Relaxed structures: Fm-3m Rh(111) on Fm-3m NaI(100)

10 cells of Rh(111) on 3 of NaI(100), with [1-21] along [011]; the film is strained by +0.9% and −2.9% in the plane and +0.7% along its normal. The learned potential PET-MAD placed the film on the substrate, for up to three pairs of terminations. DFT then relaxed up to 6 Å on each side of the interface, with the rest of the substrate held and the rest of the film rigid, and the same atoms of each slab alone.

The interface (I18Na18Rh60), relaxed in r2SCAN+rVV10:
96
Lattice="4.512 0 0 0 13.5359 0 0 0 43.2" pbc="T T F"
I 0.006 -0.001 6.811
I 0.006 4.511 6.811
I 0.006 9.023 6.811
Na 2.263 2.256 6.984
Na 2.263 6.768 6.984
Na 2.263 11.28 6.984
Na 0.012 0.005 10.02
Na 0.012 4.517 10.02
Na 0.012 9.028 10.02
I 2.259 2.257 10.086
I 2.259 6.769 10.086
I 2.259 11.281 10.086
I 0 0 13.243
Na 2.256 2.256 13.243
I 0 4.512 13.243
Na 2.256 6.768 13.243
I 0 9.024 13.243
Na 2.256 11.28 13.243
Na 0 0 16.434
I 2.256 2.256 16.434
Na 0 4.512 16.434
I 2.256 6.768 16.434
Na 0 9.024 16.434
I 2.256 11.28 16.434
I 0.008 0.001 19.605
Na 2.254 2.252 19.589
I 4.506 4.504 19.621
Na 2.243 6.772 19.574
I 4.508 9.042 19.622
Na 2.256 11.29 19.595
I 2.309 6.781 22.734
Na 0.126 0.014 22.772
I 2.338 2.238 22.806
Na 0.08 4.513 22.816
Na 0.087 9.045 22.812
I 2.344 11.319 22.831
Rh 1.79 1.413 25.438
Rh 1.794 6.832 25.429
Rh 1.789 12.256 25.446
Rh 4.042 2.78 25.548
Rh 1.788 9.52 25.545
Rh 4.042 10.886 25.544
Rh 4.03 0.065 25.591
Rh 1.788 4.142 25.552
Rh 4.037 5.476 25.583
Rh 4.035 8.188 25.586
Rh 1.081 0.065 27.639
Rh 3.313 1.424 27.723
Rh 1.056 2.764 27.689
Rh 3.32 4.12 27.729
Rh 1.066 5.489 27.686
Rh 3.309 6.832 27.73
Rh 1.068 8.177 27.682
Rh 3.319 9.546 27.728
Rh 1.055 10.9 27.687
Rh 3.314 12.241 27.723
Rh 2.583 0.065 29.878
Rh 0.333 1.416 29.88
Rh 2.581 2.771 29.886
Rh 0.331 4.123 29.89
Rh 2.584 5.478 29.887
Rh 0.335 6.834 29.88
Rh 2.584 8.189 29.886
Rh 0.331 9.543 29.889
Rh 2.581 10.895 29.886
Rh 0.333 12.25 29.881
Rh 4.11 0.066 32.092
Rh 1.854 1.42 32.092
Rh 4.11 2.774 32.092
Rh 1.854 4.127 32.092
Rh 4.11 5.481 32.092
Rh 1.854 6.834 32.092
Rh 4.11 8.188 32.092
Rh 1.854 9.542 32.092
Rh 4.11 10.895 32.092
Rh 1.854 12.249 32.092
Rh 1.116 0.059 34.265
Rh 3.372 1.412 34.265
Rh 1.116 2.766 34.265
Rh 3.372 4.119 34.265
Rh 1.116 5.473 34.265
Rh 3.372 6.826 34.265
Rh 1.116 8.18 34.265
Rh 3.372 9.534 34.265
Rh 1.116 10.887 34.265
Rh 3.372 12.241 34.265
Rh 2.637 0.06 36.422
Rh 0.381 1.414 36.422
Rh 2.637 2.767 36.422
Rh 0.381 4.121 36.422
Rh 2.637 5.474 36.422
Rh 0.381 6.828 36.422
Rh 2.637 8.182 36.422
Rh 0.381 9.535 36.422
Rh 2.637 10.889 36.422
Rh 0.381 12.242 36.422

The strained slab of Fm-3m Rh(111) alone (Rh60), relaxed in r2SCAN+rVV10:
60
Lattice="4.512 0 0 0 13.5359 0 0 0 24" pbc="T T F"
Rh 4.058 0.072 6.552
Rh 1.802 1.427 6.552
Rh 4.059 2.778 6.551
Rh 1.802 4.133 6.552
Rh 4.058 5.486 6.552
Rh 1.803 6.839 6.552
Rh 4.059 8.193 6.552
Rh 1.802 9.547 6.552
Rh 4.059 10.901 6.552
Rh 1.802 12.254 6.552
Rh 1.072 0.071 8.717
Rh 3.328 1.425 8.716
Rh 1.071 2.779 8.717
Rh 3.328 4.132 8.716
Rh 1.071 5.486 8.717
Rh 3.327 6.84 8.717
Rh 1.072 8.193 8.716
Rh 3.327 9.547 8.717
Rh 1.071 10.9 8.717
Rh 3.327 12.254 8.716
Rh 2.598 0.072 10.896
Rh 0.342 1.426 10.896
Rh 2.598 2.779 10.896
Rh 0.342 4.133 10.896
Rh 2.598 5.486 10.896
Rh 0.342 6.84 10.896
Rh 2.599 8.194 10.896
Rh 0.342 9.547 10.896
Rh 2.598 10.901 10.896
Rh 0.342 12.255 10.897
Rh 4.12 0.073 13.107
Rh 1.865 1.426 13.107
Rh 4.12 2.78 13.107
Rh 1.865 4.134 13.107
Rh 4.12 5.487 13.107
Rh 1.865 6.841 13.107
Rh 4.12 8.194 13.107
Rh 1.865 9.548 13.107
Rh 4.12 10.902 13.107
Rh 1.865 12.255 13.107
Rh 1.127 0.065 15.28
Rh 3.383 1.418 15.28
Rh 1.127 2.772 15.28
Rh 3.383 4.126 15.28
Rh 1.127 5.479 15.28
Rh 3.383 6.833 15.28
Rh 1.127 8.186 15.28
Rh 3.383 9.54 15.28
Rh 1.127 10.894 15.28
Rh 3.383 12.247 15.28
Rh 2.647 0.067 17.436
Rh 0.391 1.42 17.436
Rh 2.647 2.774 17.436
Rh 0.391 4.127 17.436
Rh 2.647 5.481 17.436
Rh 0.391 6.834 17.436
Rh 2.647 8.188 17.436
Rh 0.391 9.542 17.436
Rh 2.647 10.895 17.436
Rh 0.391 12.249 17.436
